Relaxed point defects in ZnCN2 (P4122)

Each is one defect in a periodic cell, named by the atoms that it adds and removes. Nearby atoms may have rearranged, and its site needn't be the most stable one. Unless it was free, the lattice is the bulk crystal's, which may come from another functional.

One interstitial N atom (C32N65Zn32, charge -1), loosely relaxed in r2SCAN:
129
Lattice="6.6619 6.6619 0 -6.6619 6.6619 0 0 0 18.2619" pbc="T T T"
C -3.394 4.63 0.014
C 3.285 4.649 0.011
C 3.378 7.974 0.005
N 0.92 2.092 0.741
N -5.733 7.1 0.737
N -2.803 7.976 1.148
N -3.086 4.637 1.201
N 3.596 4.648 1.197
N 0.216 4.805 1.175
N 0.423 7.934 1.153
N 3.717 7.978 1.185
N 0.203 11.055 1.183
Zn 0.322 3.094 2.25
Zn -3.036 6.329 2.252
Zn 3.671 6.303 2.281
Zn 0.318 6.351 2.333
Zn 0.3 9.494 2.345
Zn -3.044 9.608 2.254
Zn 3.653 9.632 2.288
Zn 0.346 12.757 2.255
N -1.329 3.01 3.382
N 1.986 3.035 3.417
N -4.662 6.244 3.434
N -1.371 6.342 3.419
N 2.002 6.346 3.414
N 5.356 6.312 3.368
N -1.386 9.591 3.433
N 1.986 9.593 3.427
C 5.347 6.663 4.543
C -1.323 3.35 4.561
C 2.002 3.366 4.594
C -4.662 6.635 4.591
C -1.355 6.682 4.595
C 2.003 6.686 4.592
C -1.357 9.971 4.596
C 1.996 9.972 4.593
N -1.316 3.69 5.741
N 5.336 7.018 5.719
N 2.01 3.705 5.778
N -4.66 7.03 5.758
N -1.333 7.026 5.776
N 2.005 7.031 5.77
N -1.327 10.356 5.764
N 2.01 10.351 5.76
Zn 0.34 0.408 6.839
Zn 3.694 7.03 6.848
Zn -2.971 3.703 6.854
Zn 0.352 3.734 6.862
Zn 3.685 3.703 6.875
Zn -3 7.033 6.866
Zn 0.343 7.066 6.866
Zn 0.349 10.403 6.857
N 0.312 2.053 7.959
N -3.003 5.353 7.968
N 0.328 5.389 7.97
N 3.678 5.37 7.972
N -3 8.689 7.977
N 0.335 8.726 7.966
N 3.671 8.688 7.957
N 0.323 12.06 7.959
C -0.025 2.05 9.139
C -3.351 5.351 9.145
C -0.018 5.385 9.147
C 3.322 5.359 9.146
C -0.014 8.721 9.143
C 3.319 8.683 9.133
C -0.017 12.053 9.138
C -3.351 8.684 9.153
N -0.363 2.055 10.317
N -3.7 5.355 10.32
N -0.363 5.386 10.323
N 2.966 5.35 10.319
N -3.702 8.682 10.327
N -0.363 8.722 10.318
N 2.967 8.682 10.307
N -0.358 12.054 10.316
Zn -0.362 0.407 11.444
Zn -0.377 3.73 11.442
Zn 2.937 3.698 11.441
Zn -3.708 7.028 11.447
Zn 2.967 7.03 11.431
Zn -0.37 7.067 11.431
Zn -0.382 10.403 11.431
Zn 2.954 10.357 11.429
N -2.04 3.699 12.517
N 1.286 3.705 12.538
N -5.363 7.02 12.541
N -2.025 7.031 12.522
N 1.305 7.035 12.521
N 4.635 7.025 12.52
N -2.04 10.362 12.518
N 1.293 10.354 12.522
C -2.036 3.338 13.695
C 1.307 3.346 13.717
C -5.344 6.634 13.711
C 4.64 6.635 13.688
C -2.019 6.657 13.694
C 1.322 6.67 13.694
C -2.03 9.989 13.69
C 1.309 9.977 13.691
N 4.644 6.245 14.845
N -2.032 2.979 14.862
N 1.319 2.994 14.886
N -5.332 6.248 14.87
N -2.017 6.287 14.859
N 1.336 6.31 14.864
N -2.026 9.617 14.855
N 1.32 9.599 14.856
Zn 2.957 2.964 16.006
Zn -3.701 6.288 16.006
Zn -0.357 6.254 15.957
Zn 2.996 6.298 15.98
Zn -0.369 9.573 15.958
Zn 2.971 9.62 15.983
Zn -0.376 12.926 16.048
Zn -0.388 2.902 16.052
N -0.336 1.257 17.037
N -3.697 4.618 17.088
N -0.37 4.626 17.066
N 2.98 4.648 17.085
N -0.267 7.924 17.064
N -3.488 7.963 17.056
N 3.031 7.965 17.091
N -0.369 11.215 17.069
C 0.306 1.263 18.147
C 0.069 7.932 18.243
C -3.17 7.971 18.237
C -0.071 4.727 18.254
C -0.077 11.128 18.259

One interstitial N atom (C32N65Zn32, charge -3), loosely relaxed in r2SCAN:
129
Lattice="6.6619 6.6619 0 -6.6619 6.6619 0 0 0 18.2619" pbc="T T T"
N 1.644 2.431 0.014
C -0.095 4.685 0.015
C 0.02 7.946 0.012
C -3.831 8.197 0.042
C 0.026 11.217 0.004
N 0.085 1.169 1.191
N -3.042 4.57 1.182
N 3.73 4.642 1.181
N 0.196 4.679 1.201
N 0.267 7.933 1.214
N 3.53 7.94 1.197
N -3.215 7.952 1.207
N 0.34 11.204 1.189
Zn 0.844 2.837 1.943
Zn -3.105 6.322 2.151
Zn -2.898 9.545 2.211
Zn 0.181 12.924 2.219
Zn -2.855 2.922 2.269
Zn 0.194 6.268 2.318
Zn 3.594 6.268 2.279
Zn 0.424 9.577 2.298
N 2.098 3.144 3.423
N -4.79 6.199 3.404
N -1.482 6.301 3.414
N 1.893 6.334 3.398
N -1.266 9.611 3.406
N 2.068 9.596 3.409
N -1.325 2.938 3.456
N 5.201 6.221 3.461
C -4.735 6.604 4.549
C -1.296 3.32 4.601
C 2.076 3.427 4.599
C 5.255 6.633 4.607
C -1.419 6.663 4.576
C 1.938 6.683 4.568
C -1.266 9.986 4.568
C 2.07 9.974 4.57
N -4.681 7.018 5.718
N 1.98 7.041 5.746
N -1.255 10.363 5.741
N 2.084 10.35 5.744
N -1.24 3.714 5.784
N 2.086 3.724 5.8
N -1.359 7.036 5.751
N 5.31 7.037 5.771
Zn 0.336 0.417 6.813
Zn -2.895 3.732 6.83
Zn 0.416 3.733 6.838
Zn -3.036 7.053 6.816
Zn 0.308 7.058 6.826
Zn 3.646 7.064 6.843
Zn -2.9 10.383 6.849
Zn 0.424 10.402 6.821
N 0.356 8.723 7.936
N 0.361 12.051 7.937
N 0.373 2.046 7.97
N -2.994 5.384 7.962
N 0.363 5.401 7.965
N 3.705 5.386 7.957
N -2.959 8.699 7.952
N 3.667 8.716 7.967
C 0.002 2.034 9.137
C -3.34 5.38 9.138
C -0.005 5.386 9.134
C 3.332 5.39 9.125
C -3.335 8.696 9.121
C 0.015 8.71 9.114
C 3.324 8.716 9.144
C 0.019 12.044 9.115
N -0.372 2.029 10.307
N -3.687 5.387 10.315
N -0.373 5.377 10.304
N 2.957 5.399 10.292
N -3.711 8.7 10.287
N -0.326 8.702 10.291
N 2.979 8.719 10.321
N -0.324 12.047 10.292
Zn -0.286 0.383 11.448
Zn -0.422 3.712 11.413
Zn 2.914 3.729 11.422
Zn -3.661 7.075 11.448
Zn -0.31 7.055 11.422
Zn 3.032 7.054 11.436
Zn -0.422 10.391 11.416
Zn 2.913 10.401 11.437
N -2.083 10.393 12.446
N -2.069 3.708 12.517
N 1.25 3.722 12.466
N -5.303 7.026 12.547
N -1.974 7.039 12.492
N 1.359 7.044 12.516
N 4.698 7.043 12.512
N 1.255 10.358 12.515
C -1.996 9.977 13.623
C -2.068 3.33 13.69
C 1.245 3.427 13.668
C -5.252 6.618 13.719
C -1.921 6.639 13.658
C 1.4 6.689 13.694
C 4.754 6.667 13.686
C 1.273 9.981 13.688
N 1.203 3.147 14.843
N -1.866 6.23 14.805
N 4.816 6.303 14.848
N -1.926 9.571 14.753
N 1.279 9.601 14.848
N -2.077 2.952 14.851
N -5.199 6.221 14.868
N 1.445 6.343 14.865
Zn 3.144 6.275 15.947
Zn -0.253 6.285 15.982
Zn -0.461 9.599 15.995
Zn 2.906 9.588 15.973
Zn -0.473 2.897 16.066
Zn -3.498 6.291 16.055
Zn -0.221 13.004 16.112
Zn 2.381 2.862 16.377
N -0.156 1.305 17.076
N -3.666 4.56 17.073
N -0.4 4.659 17.083
N 3.118 4.685 17.067
N -3.447 7.866 17.086
N 3.063 7.942 17.055
N -0.198 7.954 17.072
N -0.283 11.249 17.08
C 0.467 1.531 18.243
C -3.351 4.556 18.258
C 3.418 4.679 18.252
C 3.313 7.944 18.256

One interstitial N atom (C32N65Zn32, charge -2, atomic moments summing to 0.8 μB), relaxed in r2SCAN:
129
Lattice="6.6619 6.6619 0 -6.6619 6.6619 0 0 0 18.2619" pbc="T T T"
C 0.49 1.526 0.009
C -0.037 4.641 0.021
C 3.32 7.944 0.011
N 0.101 1.249 1.243
N -3.067 4.578 1.194
N 0.19 4.641 1.226
N 3.609 4.622 1.181
N -3.234 7.949 1.156
N 0.242 7.945 1.189
N 3.527 7.94 1.218
N 0.288 11.24 1.194
Zn -3.081 6.336 2.157
Zn -3.133 9.543 2.233
Zn 0.231 12.952 2.228
Zn 0.312 2.884 2.258
Zn 0.231 6.282 2.293
Zn 3.604 6.252 2.28
Zn 0.262 9.59 2.292
Zn 3.635 9.594 2.302
N -1.401 2.972 3.438
N -4.753 6.223 3.402
N 5.226 6.236 3.44
N -1.456 6.319 3.39
N 1.904 6.324 3.399
N -1.433 9.62 3.381
N 1.926 9.602 3.411
N 1.914 3.07 3.452
C -1.388 9.989 4.545
C -1.372 3.339 4.601
C 1.952 3.399 4.621
C -4.72 6.622 4.552
C 5.263 6.638 4.591
C -1.408 6.671 4.557
C 1.939 6.681 4.567
C 1.958 9.983 4.572
N -4.685 7.026 5.723
N -1.359 7.028 5.736
N 1.975 7.047 5.742
N -1.34 10.363 5.719
N 1.994 10.363 5.742
N -1.333 3.71 5.777
N 1.993 3.739 5.808
N 5.306 7.041 5.756
Zn 0.329 0.408 6.818
Zn -3.003 3.738 6.842
Zn 3.684 3.735 6.84
Zn -3.028 7.06 6.816
Zn 0.306 7.062 6.825
Zn 3.645 7.073 6.833
Zn 0.323 10.401 6.818
Zn 0.331 3.733 6.871
N 3.678 5.397 7.948
N -2.988 8.71 7.943
N 0.317 8.724 7.933
N 0.322 12.047 7.938
N 0.324 2.042 7.964
N -3.02 5.392 7.956
N 0.319 5.404 7.962
N 3.639 8.722 7.958
C -0.009 2.037 9.145
C -3.339 5.384 9.14
C -0.014 5.393 9.142
C 3.342 5.395 9.127
C -3.326 8.702 9.122
C 0.002 8.716 9.119
C 3.325 8.718 9.144
C 0.005 12.043 9.122
N -0.342 2.04 10.325
N -3.658 5.385 10.324
N -0.348 5.385 10.321
N 3.006 5.397 10.306
N -3.664 8.703 10.3
N -0.313 8.715 10.304
N 3.011 8.72 10.329
N -0.314 12.047 10.307
Zn -0.3 0.387 11.449
Zn -3.656 3.739 11.446
Zn -0.349 3.724 11.432
Zn 2.996 3.727 11.405
Zn -3.659 7.069 11.447
Zn -0.314 7.066 11.429
Zn 3.026 7.058 11.44
Zn -0.335 10.392 11.422
N -1.993 3.706 12.543
N 1.335 3.737 12.474
N -5.306 7.029 12.545
N -1.975 7.048 12.506
N 1.355 7.05 12.52
N 4.691 7.033 12.524
N -2.001 10.374 12.49
N 1.332 10.37 12.518
C -1.951 3.325 13.715
C 1.372 3.384 13.656
C -5.266 6.628 13.715
C -1.928 6.637 13.667
C 1.395 6.675 13.692
C 4.744 6.671 13.702
C -1.965 9.999 13.665
C 1.367 9.985 13.686
N 1.403 3.04 14.822
N -1.885 6.226 14.814
N -1.939 9.628 14.826
N 1.397 9.598 14.845
N -1.911 2.951 14.877
N -5.229 6.233 14.867
N 1.433 6.307 14.856
N 4.796 6.313 14.867
Zn -0.222 2.871 16.038
Zn -3.548 6.282 16.027
Zn -0.268 6.252 15.977
Zn 3.107 6.281 15.961
Zn -3.662 9.531 16.024
Zn -0.311 9.596 15.955
Zn 3.058 9.586 15.965
Zn -0.241 13 16.101
N 3.164 4.645 17.03
N -3.355 7.89 17.031
N -0.172 7.94 17.035
N -0.145 1.281 17.13
N -3.617 4.572 17.066
N -0.279 4.623 17.079
N 3.085 7.943 17.068
N -0.248 11.241 17.063
N 1.675 2.315 18.204
C 3.378 4.643 18.237
C 0.021 7.945 18.244
C -3.803 8.181 18.247
C -3.338 4.57 18.26
C 0.016 11.235 18.26

One interstitial Zn atom (C32N64Zn33, charge +2), relaxed in r2SCAN:
129
Lattice="6.6619 6.6619 0 -6.6619 6.6619 0 0 0 18.2619" pbc="T T T"
C -3.276 7.978 0
C 0.022 1.322 0.066
N -2.962 4.562 1.149
N 0.346 4.73 1.112
N 3.726 4.739 1.11
N 0.357 7.974 1.143
N 0.354 11.228 1.149
N -3 7.982 1.229
N 3.687 7.976 1.158
N 0.277 1.322 1.293
Zn -2.732 9.851 2.221
Zn 0.089 3.229 2.281
Zn -2.773 6.097 2.285
Zn 0.416 6.355 2.263
Zn 3.629 6.352 2.283
Zn -4.687 8.012 2.282
Zn 0.414 9.569 2.284
Zn 3.624 9.572 2.3
Zn 0.132 12.721 2.34
N 1.996 3.049 3.271
N -4.66 6.325 3.335
N -1.235 6.28 3.417
N 2.008 6.297 3.409
N -1.247 9.626 3.418
N 2.008 9.627 3.424
N -1.413 2.974 3.452
N 5.243 6.255 3.454
C 2.003 3.308 4.497
C -1.364 3.335 4.63
C -4.655 6.606 4.563
C 5.305 6.646 4.621
C -1.285 6.651 4.591
C 2.011 6.653 4.586
C -1.286 9.99 4.595
C 2.012 9.978 4.602
N 2.013 3.615 5.667
N -4.646 6.902 5.731
N -1.317 3.683 5.796
N -1.311 7.016 5.754
N 2.02 6.996 5.759
N 5.353 7.029 5.777
N -1.309 10.344 5.762
N 2.02 10.337 5.77
Zn 0.348 0.363 6.909
Zn -2.984 3.694 6.91
Zn 0.372 3.695 6.883
Zn -2.937 7.01 6.899
Zn 0.375 7.032 6.885
Zn 3.681 7.034 6.893
Zn -2.962 10.356 6.874
Zn 0.37 10.362 6.891
N 3.651 5.342 7.943
N 0.359 5.351 7.949
N -3.033 8.683 7.931
N 0.382 2.028 7.959
N -2.988 5.359 7.975
N 0.333 8.688 7.957
N 3.681 8.684 7.977
N 0.353 12.02 7.969
C 0.023 2.024 9.137
C 0.007 5.345 9.128
C 3.32 5.345 9.127
C -3.358 8.683 9.118
C -0.011 8.688 9.137
C 0.004 12.021 9.148
C -3.336 5.359 9.155
C 3.335 8.686 9.156
N -0.332 2.024 10.307
N -0.344 5.347 10.3
N -3.682 5.358 10.328
N 2.988 5.355 10.305
N -3.684 8.687 10.296
N -0.357 8.693 10.311
N 2.991 8.692 10.33
N -0.344 12.026 10.321
Zn -0.36 0.373 11.425
Zn -3.69 3.701 11.434
Zn -0.362 3.699 11.416
Zn 2.964 3.7 11.406
Zn -3.7 7.038 11.415
Zn -0.362 7.027 11.394
Zn 2.977 7.027 11.416
Zn -0.361 10.363 11.416
N -2.01 3.686 12.53
N 1.314 3.674 12.524
N -5.347 7.026 12.534
N -2.018 7.024 12.5
N 1.31 7.011 12.498
N 4.647 7.016 12.527
N -2.025 10.348 12.508
N 1.308 10.361 12.52
C -2.007 3.324 13.699
C 1.315 3.308 13.691
C -5.342 6.69 13.71
C -2.016 6.668 13.67
C 1.317 6.658 13.67
C 4.658 6.675 13.701
C -2.018 9.989 13.677
C 1.313 10.004 13.691
N -2.014 6.31 14.847
N 1.321 6.301 14.846
N 1.312 2.938 14.866
N -2.013 2.961 14.875
N 4.661 6.332 14.883
N -5.341 6.355 14.894
N -2.014 9.628 14.853
N 1.314 9.648 14.867
Zn -0.357 2.959 15.941
Zn -3.665 6.262 15.921
Zn -0.351 6.314 15.912
Zn 2.968 6.307 15.932
Zn -3.681 9.637 15.911
Zn -0.361 9.621 15.934
Zn 2.967 9.615 15.941
Zn -0.352 12.954 15.952
N -0.35 4.648 17.026
N 2.967 4.634 17.044
N -3.681 4.64 17.069
N -3.567 7.97 17.093
N -0.34 7.971 17.055
N 3.003 7.969 17.066
N -0.346 11.3 17.063
N -0.282 1.319 17.158
C -3.324 4.613 18.234
C -0.008 4.688 18.194
C 3.343 4.679 18.202
C 0.013 7.975 18.225
C 3.339 7.975 18.241
C 0 11.272 18.231

One interstitial C atom (C33N64Zn32, charge +4), loosely relaxed in r2SCAN:
129
Lattice="6.6619 6.6619 0 -6.6619 6.6619 0 0 0 18.2619" pbc="T T T"
C -3.144 4.55 0.046
C 0.091 11.445 0.01
C 0.195 1.465 0.168
N 3.874 4.672 1.081
N 0.49 4.945 1.077
N 3.724 7.847 1.14
N 0.214 8.236 1.111
N -3.753 8.388 1.095
N -2.761 4.502 1.237
N 0.487 11.513 1.177
N 0.512 1.615 1.416
C 1.753 2.01 1.792
Zn 0.5 6.656 2.192
Zn -2.609 9.822 2.239
Zn 0.412 9.825 2.25
Zn -0.857 4.273 2.256
Zn 3.678 6.222 2.293
Zn 3.557 9.294 2.376
Zn 0.228 12.882 2.516
Zn -3.12 5.877 2.569
N 2.112 2.65 2.9
N -1.283 6.17 3.292
N 2.011 6.334 3.367
N -1.194 9.573 3.445
N 1.972 9.68 3.414
N -1.454 2.917 3.461
N 5.247 6.251 3.494
N -4.716 6.352 3.47
C 1.559 2.988 4.024
C -1.289 6.534 4.498
C 2.028 6.635 4.563
C -1.245 9.956 4.616
C 2.005 10.012 4.601
C -1.476 3.258 4.652
C 5.304 6.629 4.67
C -4.656 6.664 4.676
N 1.366 3.367 5.117
N -1.294 6.913 5.646
N 2.045 6.917 5.748
N -1.439 3.593 5.814
N -4.613 6.986 5.838
N 5.364 6.993 5.828
N -1.227 10.327 5.771
N 2.041 10.363 5.763
Zn 0.298 3.566 6.826
Zn 0.395 6.912 6.867
Zn -2.884 7.049 6.908
Zn 3.68 7.091 6.918
Zn 0.477 10.272 6.946
Zn -3.02 3.75 6.986
Zn -6.295 6.943 6.968
Zn -2.497 10.416 7.201
N 0.368 5.219 7.886
N 0.318 8.568 7.922
N 0.389 1.974 7.976
N -2.951 5.419 8.008
N 3.689 5.412 8.002
N -2.955 8.714 7.959
N 3.625 8.721 8.004
N 0.35 11.922 7.999
C 0.02 5.258 9.07
C -0.006 8.606 9.111
C -3.342 8.714 9.137
C 0.019 1.983 9.151
C -3.313 5.415 9.185
C 3.324 5.405 9.183
C 3.313 8.727 9.194
C 0.012 11.961 9.184
N -0.323 5.306 10.243
N -0.342 1.987 10.319
N 2.964 5.414 10.345
N -0.343 8.65 10.284
N -3.721 8.722 10.293
N -3.674 5.408 10.352
N 3 8.745 10.374
N -0.337 11.997 10.353
Zn -0.388 3.675 11.387
Zn 2.936 3.74 11.415
Zn -0.335 6.971 11.367
Zn 6.314 7.006 11.442
Zn -3.693 7.088 11.435
Zn -0.345 10.305 11.408
Zn -3.689 3.76 11.456
Zn 2.996 7.092 11.461
N 1.285 3.671 12.514
N -1.991 7.028 12.479
N 1.306 7.013 12.5
N -2.035 10.333 12.467
N 1.304 10.36 12.538
N -2.004 3.695 12.553
N -5.333 7.039 12.566
N 4.665 7.023 12.561
C -1.982 6.635 13.635
C -1.99 9.993 13.638
C -1.985 3.32 13.713
C 1.308 3.282 13.668
C 1.342 6.645 13.664
C -5.314 6.68 13.73
C 4.691 6.684 13.733
C 1.344 10.024 13.712
N 1.331 2.89 14.842
N -1.964 6.236 14.802
N 1.369 6.272 14.837
N -1.946 9.648 14.821
N -1.972 2.944 14.891
N -5.3 6.317 14.913
N 4.709 6.341 14.918
N 1.375 9.697 14.899
Zn -3.602 6.043 15.835
Zn -3.633 9.653 15.787
Zn -0.314 3.059 15.905
Zn 2.999 6.22 15.918
Zn -0.313 6.369 15.872
Zn 3.017 9.509 15.94
Zn -0.317 9.714 15.923
Zn -0.306 12.954 15.938
N 3.035 4.538 17.044
N -0.232 4.693 17.007
N -3.579 7.848 16.964
N -0.368 8.021 17.002
N 3.019 7.88 17.057
N -0.276 11.36 17.113
N -3.53 4.559 17.162
N -0.198 1.369 17.315
C -3.73 8.073 18.114
C 3.449 4.601 18.188
C 0.129 4.822 18.161
C 3.357 7.874 18.228
C -0.065 8.123 18.177

One interstitial C atom (C33N64Zn32, charge +3, atomic moments summing to 0.6 μB), loosely relaxed in r2SCAN:
129
Lattice="6.6619 6.6619 0 -6.6619 6.6619 0 0 0 18.2619" pbc="T T T"
C 0.08 11.466 0.003
C -3.165 4.567 0.056
C 0.168 1.478 0.166
N 3.859 4.649 1.084
N 0.442 5.008 1.085
N 0.238 8.296 1.102
N 3.706 7.888 1.154
N -3.686 8.118 1.197
N 0.442 11.551 1.176
N -2.813 4.583 1.255
N 0.511 1.541 1.397
C 1.771 2.049 1.75
Zn 0.515 6.716 2.188
Zn -0.918 4.38 2.293
Zn 3.688 6.234 2.274
Zn -3.138 6.252 2.344
Zn -2.695 9.831 2.309
Zn 0.383 9.896 2.256
Zn 3.527 9.383 2.361
Zn 0.234 13.033 2.447
N 2.108 2.668 2.926
N -1.306 6.265 3.247
N -1.475 2.958 3.448
N 2.02 6.351 3.356
N 1.938 9.66 3.423
N 5.254 6.249 3.478
N -4.723 6.332 3.461
N -1.209 9.604 3.454
C 1.614 2.989 4.061
C -1.323 6.578 4.463
C -1.485 3.271 4.646
C 2.02 6.638 4.554
C -1.263 9.964 4.629
C 1.985 10.002 4.604
C -4.674 6.636 4.659
C 5.292 6.616 4.655
N 1.406 3.408 5.15
N -1.332 6.91 5.628
N 2.019 6.912 5.742
N -1.44 3.577 5.818
N -4.641 6.94 5.834
N 5.338 6.966 5.822
N -1.257 10.313 5.793
N 2.024 10.344 5.772
Zn 0.322 3.532 6.802
Zn 0.352 6.874 6.833
Zn -6.315 6.915 6.944
Zn -2.932 7.039 6.882
Zn 3.657 7.089 6.897
Zn 0.451 10.241 6.94
Zn -3.026 3.75 6.969
Zn -2.592 10.411 7.161
N 0.355 5.193 7.884
N 0.296 8.529 7.915
N 0.367 1.94 7.974
N -2.953 5.416 8.009
N 3.654 5.411 7.993
N -2.996 8.705 7.951
N 3.611 8.715 7.997
N 0.341 11.896 8.003
C 0.018 5.228 9.068
C -0.014 8.572 9.106
C -3.355 8.708 9.136
C 0.014 1.951 9.152
C -3.309 5.41 9.186
C 3.311 5.399 9.179
C 3.31 8.719 9.187
C 0.009 11.932 9.188
N -0.315 5.271 10.246
N -0.332 1.955 10.327
N 2.974 5.405 10.349
N -0.335 8.62 10.285
N -3.707 8.72 10.301
N -3.665 5.403 10.356
N 3.006 8.736 10.372
N -0.333 11.967 10.361
Zn -0.363 3.64 11.394
Zn 2.955 3.737 11.428
Zn -0.326 6.935 11.359
Zn 6.328 6.978 11.448
Zn -3.681 7.082 11.44
Zn -0.327 10.272 11.408
Zn -3.661 3.751 11.454
Zn 3.01 7.086 11.458
N 1.305 3.656 12.527
N -1.977 7.009 12.48
N 1.316 6.999 12.491
N -2.013 10.318 12.471
N 1.324 10.345 12.529
N -1.984 3.681 12.554
N -5.322 7.018 12.566
N 4.674 7.003 12.56
C -1.974 6.635 13.642
C -1.973 9.978 13.644
C -1.961 3.315 13.72
C 1.334 3.274 13.686
C 1.356 6.638 13.659
C -5.3 6.669 13.735
C 4.706 6.672 13.736
C 1.368 10.009 13.704
N -1.962 6.257 14.814
N 1.385 6.275 14.834
N -1.929 9.632 14.824
N -1.942 2.949 14.898
N 1.358 2.889 14.86
N -5.287 6.322 14.92
N 4.733 6.337 14.922
N 1.4 9.68 14.889
Zn -3.604 9.572 15.84
Zn -3.598 6.048 15.87
Zn 3.018 6.191 15.925
Zn -0.299 6.393 15.875
Zn 3.041 9.5 15.948
Zn -0.292 9.75 15.925
Zn -0.285 3.052 15.952
Zn 6.378 6.377 15.99
N 3.041 4.513 17.04
N -0.235 4.724 17.007
N -3.522 7.831 17.012
N -0.327 8.045 16.994
N 3.039 7.861 17.059
N -0.263 11.381 17.097
N -3.538 4.532 17.165
N -0.2 1.399 17.291
C 3.441 4.573 18.191
C 0.105 4.868 18.168
C 3.361 7.883 18.234
C -3.618 7.956 18.19
C -0.036 8.163 18.17

N in place of one Zn atom (C32N65Zn31, charge +1), loosely relaxed in r2SCAN:
128
Lattice="6.6619 6.6619 0 -6.6619 6.6619 0 0 0 18.2619" pbc="T T T"
C -3.37 4.636 0.024
C -3.395 7.946 0.025
C -0.036 7.977 0.013
N 3.627 4.617 1.138
N 0.361 1.302 1.179
N -3.078 4.638 1.22
N 0.268 4.657 1.187
N -3.097 7.944 1.221
N 0.269 7.977 1.202
N 3.625 7.974 1.165
N 0.387 11.306 1.168
Zn -2.973 6.289 2.242
Zn 0.211 12.952 2.241
Zn 0.366 2.977 2.255
Zn 0.287 6.31 2.299
Zn 3.607 6.276 2.252
Zn -2.939 9.642 2.257
Zn 0.366 9.64 2.287
Zn 3.69 9.593 2.294
N 5.273 6.22 3.298
N -1.307 3 3.385
N 2.026 3.002 3.357
N -1.421 6.295 3.418
N 1.944 6.343 3.379
N -1.313 9.627 3.385
N 2.015 9.711 3.389
N -4.852 6.462 3.74
C 5.155 6.712 4.439
C 2.1 3.374 4.518
C -1.265 3.329 4.561
C -1.432 6.657 4.588
C 1.933 6.669 4.563
C -1.269 9.99 4.557
C 2.062 10.035 4.571
C -5.006 6.806 4.864
N 5.039 7.2 5.528
N -1.215 3.682 5.742
N 2.18 3.731 5.694
N 1.924 6.986 5.746
N -1.209 10.335 5.732
N 2.109 10.382 5.746
N -1.411 7.013 5.76
N -4.942 7.422 6.019
Zn 0.505 3.815 6.659
Zn -2.892 3.776 6.847
Zn 3.836 3.837 6.849
Zn 0.31 6.977 6.847
Zn 3.644 7.114 6.836
N 0.689 0.71 6.86
Zn 0.447 10.305 6.856
Zn -2.865 7.173 7.032
N 0.765 1.736 7.706
N 0.344 5.261 7.938
N 3.728 8.773 7.95
N -2.989 5.451 7.953
N 3.673 5.458 7.961
N 0.333 8.588 7.952
N -2.915 8.847 8.011
N 0.534 11.697 8.165
C 0.141 1.701 8.856
C -0.005 5.241 9.113
C -3.335 5.409 9.137
C 3.334 5.407 9.137
C 0.011 8.6 9.135
C 3.381 8.734 9.125
C -3.281 8.774 9.184
C 0.055 11.825 9.255
N -0.211 1.874 9.976
N -0.358 5.25 10.285
N -3.657 5.375 10.315
N 2.978 5.371 10.312
N -0.319 8.612 10.318
N -3.662 8.708 10.343
N 3.057 8.695 10.306
N -0.431 11.95 10.399
Zn -0.368 3.661 11.428
Zn 2.987 3.747 11.441
Zn -3.665 7.045 11.444
Zn -0.332 6.952 11.402
Zn 2.999 7.044 11.411
Zn -0.379 10.277 11.44
Zn 2.944 10.368 11.402
Zn 6.308 6.875 11.465
N -2.013 3.602 12.474
N 1.286 3.59 12.474
N -5.341 7.047 12.521
N -1.986 6.956 12.514
N 1.336 6.954 12.495
N 4.663 7.075 12.533
N 1.32 10.309 12.527
N -2.036 10.315 12.555
C -2.014 3.296 13.666
C 1.292 3.273 13.664
C -1.993 6.629 13.698
C 1.333 6.628 13.678
C -5.328 6.684 13.698
C 4.67 6.696 13.702
C -2.033 9.961 13.729
C 1.317 9.977 13.707
N 1.299 2.956 14.845
N -2.026 2.991 14.851
N -5.319 6.324 14.868
N -2 6.301 14.879
N 1.327 6.297 14.859
N 4.672 6.318 14.867
N -2.027 9.608 14.903
N 1.302 9.645 14.889
Zn -0.372 2.986 15.969
Zn -3.662 6.277 15.98
Zn -0.331 6.312 15.974
Zn 2.987 6.284 15.956
Zn -3.712 9.595 15.969
Zn -0.368 9.635 15.995
Zn 2.964 9.616 15.968
Zn -0.336 12.971 15.977
N 2.965 4.619 17.039
N -0.325 1.33 17.083
N -3.661 4.621 17.098
N -0.344 4.649 17.073
N -3.693 7.95 17.102
N -0.346 7.974 17.089
N 2.997 7.956 17.055
N -0.333 11.319 17.084
C 3.296 4.617 18.22
C 3.311 7.971 18.241
C 0.016 1.318 18.26
C -0.036 4.654 18.26
C 0.026 11.316 18.256
